Relaxed structures from a DFT study of Fe on Si's site at the Lomer edge dislocation in Si (Fd-3m)

They can include metastable forms and reference structures, such as a clean host or a free molecule. Learned potentials proposed many of the starting structures, and made any amorphous part.

The defect in the dipole's cell (FeSi559, charge +1, net moment 3.1 μB), relaxed in r2SCAN:
560
Lattice="19.118 -19.3038 -1.9265 19.1181 19.3038 1.9234 0 0 15.3992" pbc="T T T"
Si 19.199 -17.249 -0.001
Si 21.214 -15.866 -0.002
Si 17.388 -15.841 -0.002
Si 15.898 -11.674 -0.002
Si 19.631 -11.736 -0.002
Si 23.469 -11.73 -0.003
Si 12.132 -11.55 -0.002
Si 25.449 -10.367 -0.002
Si 10.194 -10.293 -0.002
Si 14.056 -10.283 -0.002
Si 17.787 -10.312 -0.002
Si 21.553 -10.34 -0.003
Si 8.274 -6.477 -0.001
Si 12.123 -6.466 -0.002
Si 15.844 -6.282 -0.002
Si 19.543 -6.178 -0.003
Si 23.407 -6.161 -0.003
Si 27.365 -6.043 -0.002
Si 31.28 -6.036 -0.002
Si 10.196 -5.24 -0.001
Si 6.491 -5.027 0
Si 13.906 -5.013 -0.002
Si 17.601 -4.782 -0.002
Si 21.408 -4.792 -0.002
Si 25.31 -4.749 -0.003
Si 33.341 -4.74 -0.002
Si 29.322 -4.574 -0.002
Si 9.009 -1.243 -0.001
Si 11.393 -1.243 0
Si 5.413 -0.768 0
Si 22.757 -0.762 -0.004
Si 1.543 -0.71 0.001
Si 14.994 -0.741 -0.001
Si 35.907 -0.666 -0.002
Si 26.701 -0.565 -0.003
Si 18.951 -0.476 0.009
Si 31.966 -0.544 -0.002
Si 18.849 -18.593 1.924
Si 17.581 -14.484 1.923
Si 21.395 -14.495 1.923
Si 19.532 -13.104 1.922
Si 23.395 -13.133 1.922
Si 15.828 -12.988 1.923
Si 10.198 -9.011 1.923
Si 14.061 -8.995 1.921
Si 17.79 -8.973 1.921
Si 21.555 -8.949 1.922
Si 25.452 -8.932 1.923
Si 29.315 -8.928 1.924
Si 8.259 -7.755 1.924
Si 12.13 -7.743 1.922
Si 15.907 -7.604 1.918
Si 19.634 -7.55 1.92
Si 23.475 -7.565 1.922
Si 27.382 -7.486 1.924
Si 10.2 -3.995 1.925
Si 6.588 -3.725 1.924
Si 13.82 -3.709 1.921
Si 17.435 -3.382 1.89
Si 21.246 -3.416 1.921
Si 25.206 -3.37 1.936
Si 33.469 -3.342 1.923
Si 29.328 -3.115 1.925
Si 8.51 -2.48 1.922
Si 11.889 -2.477 1.925
Si 4.989 -2.101 1.925
Si 15.414 -2.076 1.919
Si 23.127 -2.055 1.927
Si 19.27 -1.96 1.896
Si 35.572 -2.02 1.923
Si 27.086 -1.906 1.926
Si 31.575 -1.894 1.923
Si 7.935 1.895 1.925
Si 12.432 1.898 1.926
Si 3.938 2.021 1.925
Si 16.408 2.047 1.936
Si 20.142 2.015 1.94
Si 24.103 2.054 1.902
Si 34.52 2.101 1.922
Si 27.618 2.471 1.919
Si 31 2.483 1.924
Si 10.183 3.113 1.924
Si 6.041 3.344 1.924
Si 22.063 3.346 1.865
Si 14.312 3.357 1.929
Si 18.229 3.48 1.945
Si 25.683 3.702 1.917
Si 32.922 3.727 1.922
Si 29.304 3.992 1.922
Si 8.256 7.485 1.924
Si 12.125 7.486 1.925
Si 16.026 7.577 1.926
Si 19.874 7.556 1.922
Si 23.602 7.606 1.919
Si 27.38 7.743 1.921
Si 10.192 8.928 1.925
Si 14.049 8.94 1.925
Si 17.951 8.953 1.924
Si 21.719 8.976 1.923
Si 25.448 8.996 1.922
Si 23.682 12.99 1.923
Si 16.113 13.136 1.925
Si 19.976 13.106 1.924
Si 18.113 14.497 1.925
Si 21.928 14.485 1.924
Si 19.2 -17.249 3.849
Si 21.215 -15.866 3.848
Si 17.389 -15.84 3.848
Si 15.898 -11.674 3.847
Si 19.63 -11.735 3.847
Si 23.469 -11.73 3.847
Si 12.132 -11.55 3.847
Si 25.449 -10.367 3.848
Si 10.193 -10.293 3.846
Si 14.056 -10.283 3.845
Si 17.787 -10.311 3.846
Si 21.552 -10.34 3.847
Si 12.122 -6.467 3.846
Si 15.849 -6.275 3.832
Si 19.537 -6.18 3.843
Si 23.406 -6.163 3.847
Si 31.279 -6.035 3.849
Si 10.194 -5.244 3.849
Si 6.491 -5.028 3.849
Si 13.906 -5.013 3.844
Si 17.607 -4.767 3.824
Si 21.404 -4.797 3.844
Si 33.341 -4.74 3.849
Si 29.321 -4.574 3.85
Si 9.002 -1.246 3.849
Si 14.972 -0.757 3.849
Si 22.736 -0.681 3.833
Si 35.905 -0.666 3.848
Si 26.677 -0.551 3.846
Si 31.964 -0.543 3.848
Si 7.545 0.543 3.849
Si 12.835 0.548 3.849
Si 3.604 0.667 3.85
Si 16.776 0.679 3.849
Si 24.539 0.754 3.847
Si 34.097 0.768 3.847
Si 28.125 1.246 3.847
Si 30.506 1.247 3.848
Si 6.167 4.742 3.849
Si 21.895 4.754 3.817
Si 25.602 5.009 3.84
Si 33.019 5.028 3.847
Si 29.312 5.24 3.846
Si 8.227 6.037 3.849
Si 19.971 6.181 3.842
Si 23.654 6.264 3.824
Si 27.384 6.465 3.844
Si 31.233 6.477 3.845
Si 17.954 10.345 3.849
Si 21.721 10.314 3.847
Si 25.452 10.284 3.846
Si 16.037 11.733 3.85
Si 19.877 11.738 3.849
Si 23.61 11.675 3.848
Si 12.132 11.822 3.85
Si 22.121 15.841 3.85
Si 18.295 15.867 3.85
Si 20.31 17.25 3.849
Si 8.272 -6.482 3.851
Si 27.366 -6.046 3.854
Si 25.312 -4.756 3.857
Si 11.384 -1.246 3.85
Si 5.412 -0.768 3.85
Si 1.542 -0.71 3.851
Si 18.843 -0.701 3.859
Si 20.662 0.703 3.858
Si 10.186 4.574 3.85
Si 14.201 4.749 3.855
Si 18.081 4.833 3.87
Si 12.144 6.041 3.852
Si 16.085 6.184 3.857
Si 14.055 10.372 3.85
Si 18.849 -18.592 5.773
Si 17.581 -14.483 5.773
Si 21.395 -14.494 5.773
Si 19.532 -13.103 5.772
Si 23.395 -13.133 5.772
Si 15.828 -12.986 5.773
Si 10.196 -9.013 5.772
Si 14.063 -8.991 5.766
Si 17.788 -8.973 5.77
Si 21.553 -8.948 5.771
Si 25.451 -8.932 5.773
Si 29.315 -8.928 5.775
Si 8.252 -7.765 5.773
Si 12.129 -7.743 5.771
Si 15.909 -7.597 5.761
Si 23.473 -7.565 5.772
Si 19.631 -7.55 5.77
Si 27.382 -7.488 5.777
Si 10.193 -3.997 5.774
Si 6.583 -3.726 5.774
Si 13.807 -3.718 5.773
Si 17.389 -3.449 5.77
Si 21.221 -3.433 5.772
Si 25.173 -3.345 5.771
Si 33.465 -3.341 5.773
Si 29.319 -3.111 5.773
Si 8.505 -2.481 5.773
Si 11.881 -2.481 5.774
Si 4.986 -2.101 5.775
Si 15.4 -2.091 5.772
Si 19.203 -2.051 5.779
Si 23.064 -2.021 5.77
Si 35.57 -2.019 5.773
Si 27.066 -1.896 5.773
Si 31.57 -1.893 5.773
Si 7.937 1.894 5.774
Si 12.441 1.896 5.775
Si 3.938 2.021 5.775
Si 16.441 2.025 5.776
Si 20.301 2.056 5.781
Si 24.11 2.089 5.77
Si 34.522 2.102 5.772
Si 27.628 2.481 5.772
Si 31.003 2.481 5.772
Si 10.188 3.112 5.774
Si 6.042 3.343 5.774
Si 14.334 3.345 5.775
Si 18.281 3.439 5.775
Si 22.119 3.445 5.771
Si 25.701 3.718 5.772
Si 32.924 3.727 5.772
Si 29.316 3.997 5.773
Si 8.255 7.485 5.774
Si 12.125 7.486 5.776
Si 16.025 7.58 5.78
Si 19.877 7.553 5.77
Si 23.594 7.592 5.757
Si 27.379 7.741 5.769
Si 10.192 8.928 5.776
Si 14.049 8.942 5.777
Si 17.953 8.951 5.772
Si 21.72 8.974 5.77
Si 25.442 8.986 5.763
Si 23.681 12.988 5.773
Si 16.113 13.135 5.775
Si 19.977 13.105 5.775
Si 18.113 14.496 5.775
Si 21.928 14.484 5.774
Si 19.2 -17.249 7.698
Si 21.215 -15.866 7.697
Si 17.389 -15.84 7.697
Si 15.898 -11.671 7.698
Si 19.629 -11.734 7.697
Si 23.468 -11.73 7.697
Si 12.137 -11.542 7.699
Si 25.448 -10.367 7.697
Si 10.195 -10.29 7.7
Si 14.062 -10.271 7.699
Si 17.786 -10.307 7.698
Si 21.551 -10.339 7.697
Si 8.269 -6.484 7.697
Si 12.117 -6.47 7.698
Si 15.832 -6.3 7.698
Si 19.534 -6.186 7.697
Si 23.401 -6.164 7.697
Si 27.356 -6.036 7.697
Si 31.276 -6.033 7.697
Si 10.189 -5.246 7.697
Si 6.489 -5.029 7.698
Si 13.901 -5.019 7.698
Si 17.584 -4.806 7.698
Si 21.401 -4.802 7.698
Si 25.294 -4.739 7.697
Si 33.339 -4.74 7.697
Si 29.316 -4.571 7.697
Si 9.001 -1.247 7.698
Si 11.383 -1.247 7.699
Si 5.412 -0.768 7.7
Si 14.972 -0.761 7.698
Si 1.542 -0.71 7.7
Si 18.846 -0.705 7.699
Si 22.729 -0.671 7.697
Si 35.905 -0.666 7.697
Si 26.672 -0.546 7.697
Si 31.964 -0.542 7.697
Si 7.545 0.543 7.699
Si 12.836 0.546 7.699
Si 3.604 0.667 7.699
Si 16.78 0.671 7.699
Si 20.661 0.701 7.698
Si 24.537 0.761 7.697
Si 34.097 0.769 7.697
Si 28.125 1.247 7.697
Si 30.507 1.248 7.698
Si 10.189 4.573 7.699
Si 6.168 4.742 7.699
Si 14.211 4.742 7.699
Si 18.104 4.81 7.698
Si 21.924 4.81 7.697
Si 25.61 5.019 7.697
Si 33.02 5.029 7.697
Si 29.319 5.244 7.698
Si 8.229 6.037 7.699
Si 12.15 6.037 7.699
Si 16.101 6.171 7.698
Si 19.974 6.189 7.698
Si 23.678 6.3 7.698
Si 27.392 6.471 7.697
Si 31.239 6.483 7.698
Si 17.956 10.342 7.699
Si 21.722 10.31 7.698
Si 25.443 10.267 7.697
Si 14.053 10.376 7.699
Si 16.039 11.732 7.699
Si 19.879 11.735 7.699
Si 23.611 11.672 7.697
Si 12.13 11.824 7.7
Si 22.119 15.841 7.699
Si 18.293 15.867 7.699
Si 20.308 17.25 7.698
Si 18.849 -18.593 9.623
Si 17.58 -14.483 9.622
Si 21.394 -14.494 9.622
Si 19.531 -13.103 9.622
Si 23.394 -13.133 9.622
Si 15.827 -12.985 9.622
Si 10.199 -9.01 9.626
Si 14.065 -8.99 9.63
Si 17.788 -8.973 9.625
Si 21.553 -8.948 9.623
Si 25.451 -8.933 9.622
Si 29.316 -8.93 9.619
Si 8.259 -7.754 9.625
Si 12.131 -7.741 9.626
Si 15.91 -7.595 9.636
Si 23.473 -7.565 9.623
Si 19.632 -7.549 9.625
Si 27.383 -7.489 9.618
Si 10.192 -3.998 9.622
Si 6.584 -3.727 9.624
Si 13.808 -3.718 9.623
Si 17.391 -3.447 9.625
Si 21.222 -3.432 9.624
Si 25.173 -3.345 9.622
Si 33.466 -3.342 9.622
Si 29.319 -3.111 9.622
Si 8.505 -2.481 9.623
Si 11.881 -2.482 9.623
Si 4.987 -2.102 9.624
Si 15.401 -2.09 9.624
Si 19.205 -2.048 9.622
Si 23.064 -2.02 9.625
Si 35.57 -2.02 9.622
Si 27.067 -1.896 9.621
Si 31.571 -1.893 9.622
Si 7.937 1.894 9.623
Si 12.441 1.896 9.623
Si 3.938 2.021 9.624
Si 16.442 2.026 9.621
Si 20.303 2.057 9.612
Si 24.111 2.09 9.624
Si 34.522 2.102 9.622
Si 27.628 2.48 9.621
Si 31.004 2.481 9.623
Si 10.188 3.112 9.623
Si 6.042 3.343 9.623
Si 14.335 3.345 9.623
Si 18.283 3.44 9.621
Si 22.121 3.446 9.625
Si 25.702 3.718 9.623
Si 32.924 3.727 9.621
Si 29.315 3.997 9.622
Si 8.255 7.484 9.623
Si 12.127 7.484 9.622
Si 16.026 7.58 9.617
Si 19.878 7.554 9.626
Si 23.597 7.594 9.637
Si 27.381 7.743 9.625
Si 10.194 8.925 9.623
Si 14.049 8.941 9.62
Si 17.954 8.951 9.625
Si 21.722 8.975 9.626
Si 25.445 8.989 9.632
Si 23.68 12.987 9.623
Si 16.112 13.136 9.624
Si 19.976 13.105 9.624
Si 18.112 14.496 9.624
Si 21.927 14.483 9.623
Si 19.199 -17.249 11.548
Si 21.214 -15.866 11.547
Si 17.388 -15.84 11.547
Si 15.898 -11.673 11.548
Si 19.63 -11.735 11.548
Si 23.469 -11.73 11.547
Si 12.132 -11.549 11.549
Si 25.449 -10.367 11.547
Si 10.194 -10.292 11.55
Si 14.056 -10.282 11.55
Si 17.787 -10.31 11.549
Si 21.552 -10.34 11.547
Si 23.406 -6.162 11.547
Si 27.366 -6.046 11.54
Si 31.28 -6.036 11.545
Si 10.196 -5.24 11.549
Si 6.492 -5.026 11.55
Si 25.312 -4.756 11.536
Si 33.34 -4.74 11.547
Si 29.322 -4.575 11.544
Si 9.003 -1.246 11.548
Si 11.385 -1.247 11.547
Si 5.412 -0.768 11.549
Si 14.973 -0.756 11.547
Si 1.543 -0.711 11.55
Si 18.848 -0.696 11.541
Si 35.906 -0.666 11.547
Si 26.678 -0.551 11.548
Si 31.965 -0.543 11.547
Si 7.545 0.543 11.548
Si 12.836 0.548 11.548
Si 3.604 0.667 11.549
Si 16.778 0.681 11.55
Si 20.666 0.71 11.539
Si 24.541 0.755 11.547
Si 34.097 0.769 11.546
Si 28.126 1.246 11.546
Si 30.507 1.247 11.548
Si 10.187 4.573 11.548
Si 6.167 4.742 11.548
Si 14.202 4.748 11.543
Si 18.082 4.834 11.525
Si 33.019 5.03 11.546
Si 29.315 5.242 11.548
Si 8.227 6.037 11.548
Si 12.145 6.04 11.546
Si 16.086 6.185 11.54
Si 31.236 6.482 11.546
Si 17.954 10.345 11.549
Si 21.722 10.314 11.55
Si 14.056 10.372 11.547
Si 16.037 11.733 11.548
Si 19.878 11.738 11.549
Si 23.611 11.676 11.549
Si 12.132 11.822 11.547
Si 22.119 15.841 11.548
Si 18.293 15.867 11.549
Si 20.309 17.25 11.548
Si 8.275 -6.477 11.55
Si 12.125 -6.465 11.551
Si 15.852 -6.272 11.565
Si 19.538 -6.179 11.552
Si 13.908 -5.011 11.553
Si 17.61 -4.764 11.573
Si 21.404 -4.796 11.551
Si 22.738 -0.679 11.561
Si 21.899 4.759 11.577
Si 25.604 5.01 11.554
Si 19.972 6.182 11.553
Si 23.658 6.269 11.57
Si 27.386 6.467 11.55
Si 25.453 10.284 11.551
Si 18.233 3.481 13.45
Si 18.85 -18.593 13.473
Si 17.581 -14.484 13.472
Si 21.395 -14.495 13.472
Si 19.532 -13.104 13.472
Si 23.394 -13.133 13.472
Si 15.828 -12.988 13.472
Si 10.198 -9.01 13.474
Si 14.061 -8.995 13.474
Si 17.79 -8.973 13.474
Si 21.555 -8.948 13.472
Si 25.452 -8.932 13.472
Si 29.315 -8.928 13.471
Si 8.259 -7.754 13.474
Si 12.13 -7.742 13.474
Si 15.906 -7.604 13.477
Si 19.634 -7.55 13.474
Si 23.475 -7.565 13.472
Si 27.382 -7.486 13.47
Si 10.202 -3.993 13.474
Si 6.589 -3.724 13.475
Si 13.822 -3.707 13.476
Si 17.439 -3.377 13.507
Si 21.248 -3.414 13.475
Si 25.208 -3.37 13.457
Si 33.469 -3.342 13.472
Si 29.329 -3.116 13.469
Si 8.511 -2.479 13.474
Si 11.891 -2.475 13.474
Si 4.989 -2.101 13.474
Si 15.416 -2.075 13.478
Si 23.13 -2.055 13.466
Si 19.275 -1.951 13.508
Si 35.572 -2.02 13.472
Si 27.087 -1.907 13.467
Si 31.575 -1.895 13.471
Si 7.935 1.894 13.473
Si 12.433 1.897 13.472
Si 3.938 2.02 13.474
Si 16.412 2.046 13.463
Si 20.155 2.027 13.451
Si 24.105 2.057 13.491
Si 34.52 2.102 13.471
Si 27.62 2.472 13.473
Si 31.002 2.483 13.472
Si 10.183 3.113 13.473
Si 6.041 3.344 13.473
Si 14.315 3.356 13.47
Si 22.071 3.356 13.526
Si 25.686 3.703 13.477
Si 32.923 3.728 13.47
Si 29.307 3.993 13.472
Si 8.255 7.485 13.473
Si 12.125 7.486 13.472
Si 16.026 7.577 13.471
Si 19.874 7.556 13.474
Si 23.602 7.606 13.478
Si 27.38 7.743 13.474
Si 10.191 8.928 13.472
Si 14.049 8.94 13.473
Si 17.951 8.953 13.473
Si 21.719 8.977 13.474
Si 25.448 8.996 13.474
Si 23.682 12.99 13.474
Si 16.113 13.135 13.474
Si 19.977 13.106 13.474
Si 18.113 14.497 13.474
Si 21.928 14.485 13.473
Si 7.546 0.543 15.399
Si 12.843 0.555 15.399
Si 3.605 0.667 15.399
Si 16.785 0.729 15.4
Si 24.551 0.698 15.396
Si 34.098 0.768 15.396
Fe 20.919 0.865 15.397
Si 28.135 1.239 15.395
Si 30.513 1.249 15.397
Si 10.186 4.574 15.398
Si 6.167 4.742 15.398
Si 14.201 4.748 15.398
Si 18.086 4.823 15.397
Si 21.907 4.787 15.397
Si 25.604 5.011 15.397
Si 33.019 5.028 15.397
Si 29.313 5.239 15.397
Si 8.227 6.038 15.398
Si 12.144 6.041 15.398
Si 16.09 6.18 15.398
Si 19.966 6.186 15.398
Si 23.666 6.283 15.398
Si 27.386 6.465 15.397
Si 31.234 6.477 15.397
Si 17.954 10.344 15.399
Si 21.721 10.315 15.398
Si 25.452 10.284 15.398
Si 14.055 10.373 15.398
Si 16.037 11.733 15.399
Si 19.877 11.738 15.399
Si 23.611 11.676 15.398
Si 12.131 11.822 15.398
Si 22.121 15.841 15.399
Si 18.295 15.867 15.399
Si 20.311 17.25 15.398
